Relaxed structures from a DFT study of H2 adsorbed on α-cristobalite SiO2(101) with 2.4 OSiMe3 and 2.4 OH per nm²

They can include metastable forms and reference structures, such as a clean host or a free molecule. Learned potentials proposed many of the starting structures, and made any amorphous part.

A slab (C12H50O64Si36), relaxed in r2SCAN+rVV10 with the first 40 atoms held:
162
Lattice="12.8567 0 0 -2.0524 12.6918 0 0 0 29" pbc="T T F"
H 7.08 2.814 5
H 3.353 5.987 5
H -0.375 9.16 5
H 8.755 12.333 5
H 1.73 0.184 5.474
H 10.859 3.357 5.474
H 7.132 6.53 5.474
H 3.405 9.703 5.474
O 5.86 1.102 6.332
O 2.133 4.275 6.332
O 11.262 7.448 6.332
O 7.535 10.621 6.332
Si 6.589 2.542 6.355
Si 2.862 5.715 6.355
Si -0.866 8.888 6.355
Si 8.264 12.061 6.355
Si 2.254 0.294 6.843
O 9.267 0.518 6.773
Si 11.383 3.467 6.843
O 5.539 3.691 6.773
Si 7.656 6.64 6.843
O 1.812 6.864 6.773
Si 3.929 9.813 6.843
O 10.941 10.037 6.773
O 0 2.816 6.898
O 9.129 5.989 6.898
O 5.402 9.162 6.898
O 1.675 12.335 6.898
Si 5.232 0.017 7.345
O 2.383 1.84 7.29
Si 1.505 3.19 7.345
O 11.512 5.013 7.29
Si 10.634 6.363 7.345
O 7.785 8.186 7.29
Si 6.907 9.536 7.345
O 4.058 11.358 7.29
O 7.806 2.577 7.414
O 4.078 5.75 7.414
O 0.351 8.923 7.414
O 9.48 12.096 7.414
Si 9.104 1.722 7.836
Si 5.376 4.892 7.846
Si 1.649 8.069 7.837
O 10.41 2.672 7.866
O 6.681 5.844 7.866
O 2.957 9.015 7.865
Si 10.778 11.235 7.854
O -0.774 12.19 7.865
O 5.284 0.634 8.837
O 10.68 7.002 8.827
O 6.944 10.15 8.845
O 1.51 3.798 8.854
O 8.886 1.126 9.314
O 5.176 4.294 9.332
O 1.427 7.485 9.32
O 10.586 10.636 9.342
O 9.605 5.07 10.211
O 2.105 11.411 10.226
Si 4.832 0.186 10.32
O 0.472 1.894 10.315
Si 10.247 6.553 10.313
O 5.873 8.226 10.252
Si 6.508 9.71 10.337
Si 1.114 3.376 10.367
O 11.086 0.578 10.682
O 7.37 3.766 10.724
O 3.631 6.932 10.662
Si 9.59 1.167 10.763
Si 5.859 4.325 10.796
Si 2.138 7.529 10.766
O -0.114 10.086 10.791
Si -1.621 10.666 10.825
O 3.727 1.221 10.878
O 9.133 7.57 10.887
O 5.396 10.728 10.921
O 0.02 4.386 11.006
O 6.095 0.222 11.322
Si 12.548 0.879 11.308
O 9.676 2.678 11.342
O 2.412 3.433 11.325
Si 8.867 4.074 11.254
O 11.525 6.601 11.291
Si 5.1 7.227 11.266
O 7.762 9.754 11.348
Si 1.387 10.423 11.295
O 5.912 5.835 11.382
O 2.216 9.034 11.362
O -1.546 12.18 11.395
O 8.708 0.251 11.743
Si 3.637 2.514 11.845
O 4.999 3.384 11.779
O 1.277 6.605 11.756
O 10.338 9.752 11.807
Si 5.308 12.055 11.845
Si -0.088 5.75 11.874
Si 8.997 8.851 11.872
O 12.469 1.458 12.82
O 8.895 4.698 12.751
O 5.037 7.834 12.769
O 1.434 11.062 12.786
H 8.476 5.552 12.896
H 4.66 8.711 12.893
H 1.081 11.949 12.916
H 12.036 2.302 12.977
O 3.398 1.998 13.348
O -0.305 5.46 13.442
O 8.733 8.317 13.357
H 0.058 8.55 13.364
O 5.14 11.652 13.392
H 7.714 2.085 13.681
H 11.241 8.278 13.84
H 6.013 1.704 13.96
H 3.963 4.955 14.167
C -0.584 8.218 14.183
H 9.902 0.177 14.308
H 10.408 3.341 14.318
C 7.014 1.636 14.391
H 0.97 3.667 14.393
H 2.344 6.854 14.371
H 6.385 9.816 14.403
H 7.028 5.979 14.597
H 10.72 2.797 14.723
H 5.309 3.947 14.695
Si -0.082 6.512 14.726
Si 5.441 12.565 14.76
Si 3.21 2.68 14.858
C 4.271 4.214 14.908
Si 8.164 8.146 14.904
H -0.455 8.939 14.995
H 0.858 2.046 15.077
C 1.402 2.992 15.133
H 8.703 5.681 15.091
H 5.713 8.347 15.102
C 7.846 6.34 15.229
C 1.709 6.593 15.22
C 6.552 9.041 15.151
C 7.26 12.536 15.167
H 7.04 2.25 15.296
H 7.621 11.552 15.465
H 2.074 5.66 15.646
H 9.693 9.872 15.796
H 3.365 11.732 15.789
H 4.242 4.696 15.888
H 10.693 5.818 15.893
H 3.304 0.477 15.975
H 9.516 0.535 15.991
H 1.835 7.376 15.975
H 4.856 1.307 16.12
C 3.777 1.45 16.129
H 1.232 3.42 16.125
C 11.757 5.843 16.131
H 10.347 8.266 16.111
C 9.429 8.849 16.077
H 6.547 9.516 16.134
C 4.408 11.8 16.103
H 7.509 6.229 16.264
H 4.752 10.789 16.323
H 12.066 4.822 16.366
H -0.971 6.449 17.031
H 4.445 12.379 17.029
H 3.494 1.796 17.127
H 9.012 8.878 17.087

A slab (C12H50O64Si36), relaxed in r2SCAN+rVV10 with the first 40 atoms held:
162
Lattice="12.8567 0 0 -2.0524 12.6918 0 0 0 29" pbc="T T F"
H 7.08 2.814 5
H 3.353 5.987 5
H -0.375 9.16 5
H 8.755 12.333 5
H 1.73 0.184 5.474
H 10.859 3.357 5.474
H 7.132 6.53 5.474
H 3.405 9.703 5.474
O 5.86 1.102 6.332
O 2.133 4.275 6.332
O 11.262 7.448 6.332
O 7.535 10.621 6.332
Si 6.589 2.542 6.355
Si 2.862 5.715 6.355
Si -0.866 8.888 6.355
Si 8.264 12.061 6.355
Si 2.254 0.294 6.843
O 9.267 0.518 6.773
Si 11.383 3.467 6.843
O 5.539 3.691 6.773
Si 7.656 6.64 6.843
O 1.812 6.864 6.773
Si 3.929 9.813 6.843
O 10.941 10.037 6.773
O 0 2.816 6.898
O 9.129 5.989 6.898
O 5.402 9.162 6.898
O 1.675 12.335 6.898
Si 5.232 0.017 7.345
O 2.383 1.84 7.29
Si 1.505 3.19 7.345
O 11.512 5.013 7.29
Si 10.634 6.363 7.345
O 7.785 8.186 7.29
Si 6.907 9.536 7.345
O 4.058 11.358 7.29
O 7.806 2.577 7.414
O 4.078 5.75 7.414
O 0.351 8.923 7.414
O 9.48 12.096 7.414
Si 9.104 1.723 7.834
Si 5.377 4.891 7.847
Si 1.649 8.068 7.84
O 10.411 2.671 7.866
O 6.681 5.845 7.866
O 2.957 9.016 7.865
Si 10.777 11.235 7.854
O -0.774 12.189 7.865
O 5.284 0.637 8.835
O 1.526 3.802 8.849
O 10.678 7.001 8.828
O 6.928 10.145 8.85
O 8.879 1.123 9.308
O 5.18 4.292 9.332
O 1.434 7.486 9.326
O 10.582 10.64 9.343
O 9.604 5.069 10.21
O 2.126 11.405 10.229
Si 4.842 0.186 10.318
O 0.49 1.885 10.294
Si 10.247 6.551 10.316
O 5.875 8.226 10.28
Si 6.508 9.712 10.35
Si 1.125 3.37 10.355
O 11.096 0.575 10.644
Si 9.6 1.164 10.747
O 7.375 3.76 10.73
O 3.631 6.939 10.688
Si 5.864 4.319 10.797
Si 2.134 7.527 10.778
O -0.11 10.101 10.776
Si -1.621 10.669 10.825
O 3.73 1.212 10.878
O 9.138 7.567 10.897
O 0.023 4.378 10.978
O 5.403 10.726 10.955
O 6.11 0.234 11.311
Si 12.549 0.883 11.287
O 9.692 2.674 11.324
O 2.414 3.427 11.325
Si 8.875 4.066 11.253
O 11.53 6.594 11.29
Si 5.104 7.221 11.289
O 7.779 9.762 11.34
Si 1.387 10.427 11.292
O 5.917 5.828 11.385
O 2.203 9.032 11.378
O -1.554 12.181 11.404
O 8.727 0.249 11.735
Si 3.639 2.506 11.845
O 5 3.377 11.779
O 1.274 6.596 11.765
O 10.353 9.744 11.808
Si -0.087 5.731 11.863
Si 9.004 8.854 11.875
Si 5.318 12.071 11.855
O 12.443 1.49 12.787
O 8.916 4.677 12.755
O 5.058 7.803 12.802
O 1.42 11.075 12.781
H 12.067 2.368 12.898
H 8.445 5.498 12.923
H 1.081 11.968 12.902
H 4.592 8.628 12.971
O 3.394 1.983 13.345
O -0.31 5.381 13.416
O 8.737 8.339 13.366
O 5.143 11.725 13.414
H 0.047 8.46 13.503
H 7.684 2.178 13.616
H 11.194 8.193 13.851
H 6.007 1.765 13.97
H 9.927 0.442 14.226
H 3.836 4.949 14.158
H 2.897 9.655 14.245
H 6.805 6.079 14.322
C -0.658 8.103 14.26
H 6.375 9.857 14.282
C 7.025 1.727 14.362
H 0.911 3.573 14.412
H 2.233 6.709 14.623
H 5.222 4 14.693
H 3.203 9.128 14.674
Si 5.503 12.673 14.745
Si -0.209 6.369 14.762
Si 3.178 2.651 14.857
C 4.174 4.225 14.904
Si 8.074 8.125 14.87
H 0.848 1.921 15.026
H 8.371 5.618 15.03
C 1.357 2.882 15.129
C 7.56 6.345 15.068
H -0.578 8.786 15.11
C 6.562 9.18 15.115
C 7.34 12.682 15.064
H 5.676 8.556 15.237
H 7.754 11.687 15.228
H 7.071 2.359 15.253
C 1.533 6.428 15.413
H 10.48 5.568 15.651
H 1.863 5.483 15.84
H 4.126 4.713 15.88
H 3.495 11.844 15.914
H 3.375 0.447 15.959
H 9.609 0.59 15.953
C 11.509 5.594 16.012
H 7.076 6.238 16.044
H 9.673 9.643 15.98
H 6.678 9.783 16.017
C 3.796 1.442 16.124
H 4.881 1.356 16.123
H 1.162 3.261 16.136
H 10.22 7.974 16.141
C 9.34 8.615 16.143
H 11.82 4.562 16.193
H 1.596 7.191 16.194
C 4.551 11.946 16.169
H 4.922 10.955 16.427
H 11.524 6.121 16.969
H 3.488 1.765 17.122
H 8.889 8.565 17.137
H 4.623 12.578 17.058

A slab (C12H50O64Si36), relaxed in r2SCAN+rVV10 with the first 40 atoms held:
162
Lattice="12.8567 0 0 -2.0524 12.6918 0 0 0 29" pbc="T T F"
H 7.08 2.814 5
H 3.353 5.987 5
H -0.375 9.16 5
H 8.755 12.333 5
H 1.73 0.184 5.474
H 10.859 3.357 5.474
H 7.132 6.53 5.474
H 3.405 9.703 5.474
O 5.86 1.102 6.332
O 2.133 4.275 6.332
O 11.262 7.448 6.332
O 7.535 10.621 6.332
Si 6.589 2.542 6.355
Si 2.862 5.715 6.355
Si -0.866 8.888 6.355
Si 8.264 12.061 6.355
Si 2.254 0.294 6.843
O 9.267 0.518 6.773
Si 11.383 3.467 6.843
O 5.539 3.691 6.773
Si 7.656 6.64 6.843
O 1.812 6.864 6.773
Si 3.929 9.813 6.843
O 10.941 10.037 6.773
O 0 2.816 6.898
O 9.129 5.989 6.898
O 5.402 9.162 6.898
O 1.675 12.335 6.898
Si 5.232 0.017 7.345
O 2.383 1.84 7.29
Si 1.505 3.19 7.345
O 11.512 5.013 7.29
Si 10.634 6.363 7.345
O 7.785 8.186 7.29
Si 6.907 9.536 7.345
O 4.058 11.358 7.29
O 7.806 2.577 7.414
O 4.078 5.75 7.414
O 0.351 8.923 7.414
O 9.48 12.096 7.414
Si 9.104 1.722 7.835
Si 5.376 4.891 7.847
Si 1.649 8.069 7.838
O 10.41 2.671 7.866
O 6.681 5.845 7.866
O 2.957 9.016 7.865
Si 10.778 11.234 7.853
O -0.774 12.19 7.865
O 5.282 0.633 8.837
O 1.518 3.804 8.85
O 10.678 7 8.828
O 6.939 10.151 8.846
O 8.883 1.123 9.31
O 5.18 4.295 9.333
O 1.43 7.484 9.322
O 10.587 10.635 9.342
O 9.599 5.077 10.224
O 2.106 11.415 10.236
Si 4.831 0.191 10.322
O 0.471 1.901 10.302
Si 10.244 6.558 10.317
O 5.87 8.231 10.259
Si 6.505 9.715 10.341
Si 1.115 3.382 10.359
O 11.089 0.574 10.666
O 7.371 3.764 10.735
O 3.632 6.932 10.672
Si 9.593 1.166 10.755
Si 5.86 4.326 10.799
Si 2.138 7.53 10.77
O -0.114 10.09 10.793
Si -1.62 10.67 10.825
O 3.728 1.23 10.874
O 9.136 7.582 10.888
O 5.395 10.732 10.932
O 0.018 4.393 10.987
O 6.098 0.232 11.319
Si 12.548 0.884 11.291
O 9.686 2.678 11.329
O 2.406 3.437 11.326
Si 8.869 4.07 11.262
O 11.525 6.607 11.294
Si 5.102 7.228 11.272
O 7.763 9.762 11.348
Si 1.387 10.424 11.301
O 5.916 5.838 11.383
O 2.217 9.036 11.362
O -1.544 12.188 11.386
O 8.713 0.254 11.74
Si 3.633 2.518 11.846
O 4.993 3.392 11.784
O 1.274 6.609 11.761
O 10.338 9.762 11.812
Si 5.309 12.066 11.849
Si -0.089 5.749 11.868
Si 8.997 8.861 11.875
O 12.461 1.471 12.803
O 8.905 4.673 12.766
O 5.046 7.832 12.777
O 1.43 11.052 12.796
H 12.08 2.345 12.932
H 8.459 5.508 12.934
H 4.665 8.707 12.904
H 1.026 11.913 12.945
O 3.387 1.999 13.346
O -0.306 5.425 13.428
O 8.734 8.331 13.362
H 0.05 8.524 13.442
O 5.141 11.684 13.4
H 7.67 2.131 13.653
H 11.213 8.243 13.849
H 5.981 1.72 13.957
H 3.904 4.954 14.185
C -0.625 8.168 14.226
H 9.896 0.309 14.277
H 6.406 9.872 14.348
H -1.429 12.124 14.319
C 6.988 1.674 14.375
H 0.943 3.637 14.402
H 6.914 6.04 14.465
H 2.291 6.818 14.495
H -1.104 11.493 14.545
H 5.267 3.966 14.707
Si -0.142 6.447 14.744
Si 5.452 12.616 14.755
Si 3.188 2.666 14.861
C 4.225 4.214 14.922
Si 8.121 8.149 14.891
H 0.84 2.004 15.065
C 1.375 2.954 15.135
H 8.537 5.661 15.079
H 5.688 8.472 15.136
H -0.524 8.861 15.066
C 6.558 9.129 15.129
C 7.278 12.628 15.134
C 7.7 6.354 15.16
H 7.014 2.296 15.275
C 1.626 6.529 15.313
H 7.674 11.648 15.4
H 1.986 5.589 15.727
H 10.589 5.698 15.775
H 3.405 11.761 15.822
H 4.189 4.691 15.905
H 9.697 9.774 15.88
H 3.308 0.454 15.955
H 9.525 0.612 15.972
H 4.846 1.307 16.121
C 3.765 1.432 16.124
H 1.198 3.367 16.132
C 11.637 5.721 16.074
H 1.714 7.293 16.091
H 10.286 8.131 16.133
C 9.391 8.75 16.111
H 6.598 9.651 16.087
C 4.45 11.856 16.124
H 7.282 6.245 16.166
H 11.944 4.692 16.277
H 4.814 10.858 16.365
H 11.712 6.284 17.007
H 4.484 12.458 17.035
H 3.469 1.763 17.123
H 8.959 8.751 17.115

A slab (C12H50O64Si36), relaxed in r2SCAN+rVV10 with the first 40 atoms held:
162
Lattice="12.8567 0 0 -2.0524 12.6918 0 0 0 29" pbc="T T F"
H 7.08 2.814 5
H 3.353 5.987 5
H -0.375 9.16 5
H 8.755 12.333 5
H 1.73 0.184 5.474
H 10.859 3.357 5.474
H 7.132 6.53 5.474
H 3.405 9.703 5.474
O 5.86 1.102 6.332
O 2.133 4.275 6.332
O 11.262 7.448 6.332
O 7.535 10.621 6.332
Si 6.589 2.542 6.355
Si 2.862 5.715 6.355
Si -0.866 8.888 6.355
Si 8.264 12.061 6.355
Si 2.254 0.294 6.843
O 9.267 0.518 6.773
Si 11.383 3.467 6.843
O 5.539 3.691 6.773
Si 7.656 6.64 6.843
O 1.812 6.864 6.773
Si 3.929 9.813 6.843
O 10.941 10.037 6.773
O 0 2.816 6.898
O 9.129 5.989 6.898
O 5.402 9.162 6.898
O 1.675 12.335 6.898
Si 5.232 0.017 7.345
O 2.383 1.84 7.29
Si 1.505 3.19 7.345
O 11.512 5.013 7.29
Si 10.634 6.363 7.345
O 7.785 8.186 7.29
Si 6.907 9.536 7.345
O 4.058 11.358 7.29
O 7.806 2.577 7.414
O 4.078 5.75 7.414
O 0.351 8.923 7.414
O 9.48 12.096 7.414
Si 9.104 1.723 7.833
Si 5.377 4.891 7.848
Si 1.649 8.068 7.841
O 10.411 2.671 7.866
O 6.681 5.845 7.866
O 2.957 9.016 7.866
Si 10.777 11.235 7.854
O -0.774 12.189 7.865
O 5.281 0.638 8.834
O 1.532 3.803 8.848
O 10.678 7 8.829
O 6.924 10.145 8.851
O 8.875 1.124 9.306
O 5.182 4.293 9.334
O 1.431 7.487 9.327
O 10.581 10.641 9.343
O 9.584 5.076 10.207
O 2.113 11.415 10.236
Si 4.832 0.195 10.318
O 0.479 1.891 10.287
Si 10.235 6.555 10.315
O 5.853 8.237 10.282
Si 1.116 3.374 10.35
Si 6.495 9.719 10.351
O 11.089 0.574 10.642
Si 9.596 1.169 10.745
O 3.617 6.935 10.702
O 7.365 3.76 10.753
Si 5.855 4.325 10.804
Si 2.122 7.53 10.784
O -0.118 10.102 10.785
Si -1.627 10.673 10.828
O 3.723 1.229 10.869
O 9.127 7.578 10.886
O 0.012 4.391 10.952
O 5.395 10.74 10.954
O 6.099 0.247 11.312
Si 12.542 0.887 11.282
O 9.694 2.681 11.317
O 2.395 3.432 11.334
Si 8.871 4.07 11.257
O 11.509 6.593 11.301
Si 5.092 7.227 11.293
O 7.763 9.764 11.346
Si 1.38 10.432 11.298
O 5.912 5.838 11.384
O 2.199 9.038 11.377
O -1.559 12.187 11.401
O 8.718 0.262 11.735
Si 3.625 2.514 11.846
O 4.98 3.394 11.786
O 1.252 6.609 11.771
O 10.34 9.752 11.81
Si -0.101 5.729 11.858
Si 8.994 8.858 11.873
Si 5.309 12.085 11.854
O 12.435 1.498 12.78
O 8.93 4.68 12.758
O 5.051 7.81 12.807
O 1.415 11.075 12.789
H 12.062 2.378 12.889
H 8.441 5.489 12.938
H 1.081 11.97 12.912
H 4.571 8.626 12.979
O 3.38 1.977 13.341
O -0.317 5.345 13.403
O 8.734 8.336 13.364
O 5.133 11.748 13.415
H 7.633 2.207 13.584
H 0.003 8.413 13.574
H 11.141 8.138 13.865
H 5.97 1.776 13.982
H 9.903 0.607 14.214
H 3.754 4.942 14.177
H 6.711 6.109 14.192
H 6.362 9.857 14.21
C 6.998 1.754 14.35
C -0.723 8.04 14.302
H 2.859 9.63 14.277
H 0.866 3.516 14.431
Si 7.56 0.018 14.733
H 5.162 4.023 14.705
H 3.157 9.093 14.701
Si -0.285 6.296 14.778
H 2.154 6.673 14.755
Si 8.023 8.106 14.844
Si 3.148 2.627 14.86
C 4.109 4.222 14.919
C 9.404 0.056 15.014
H 0.829 1.853 15.015
H 8.212 5.592 15.003
C 7.426 6.347 14.986
C 1.322 2.82 15.136
C 6.571 9.242 15.085
H 7.801 11.756 15.062
H 7.058 2.394 15.235
H -0.671 8.703 15.169
H 5.668 8.67 15.306
H 10.378 5.435 15.53
C 1.426 6.356 15.505
H 3.395 0.416 15.936
H 4.049 4.703 15.898
H 1.754 5.403 15.916
C 11.387 5.464 15.946
H 6.876 6.255 15.928
H 6.761 9.909 15.925
H 3.538 11.849 15.942
H 9.626 0.568 15.954
C 3.79 1.419 16.116
H 4.876 1.36 16.122
H 1.121 3.177 16.149
H 11.706 4.43 16.101
H 9.653 9.512 16.053
H 10.126 7.815 16.165
C 9.275 8.492 16.166
C 4.594 11.985 16.182
H 1.444 7.095 16.311
H 4.995 11.012 16.461
H 11.345 5.951 16.922
H 3.467 1.722 17.116
H 8.792 8.425 17.145
H 4.658 12.64 17.055
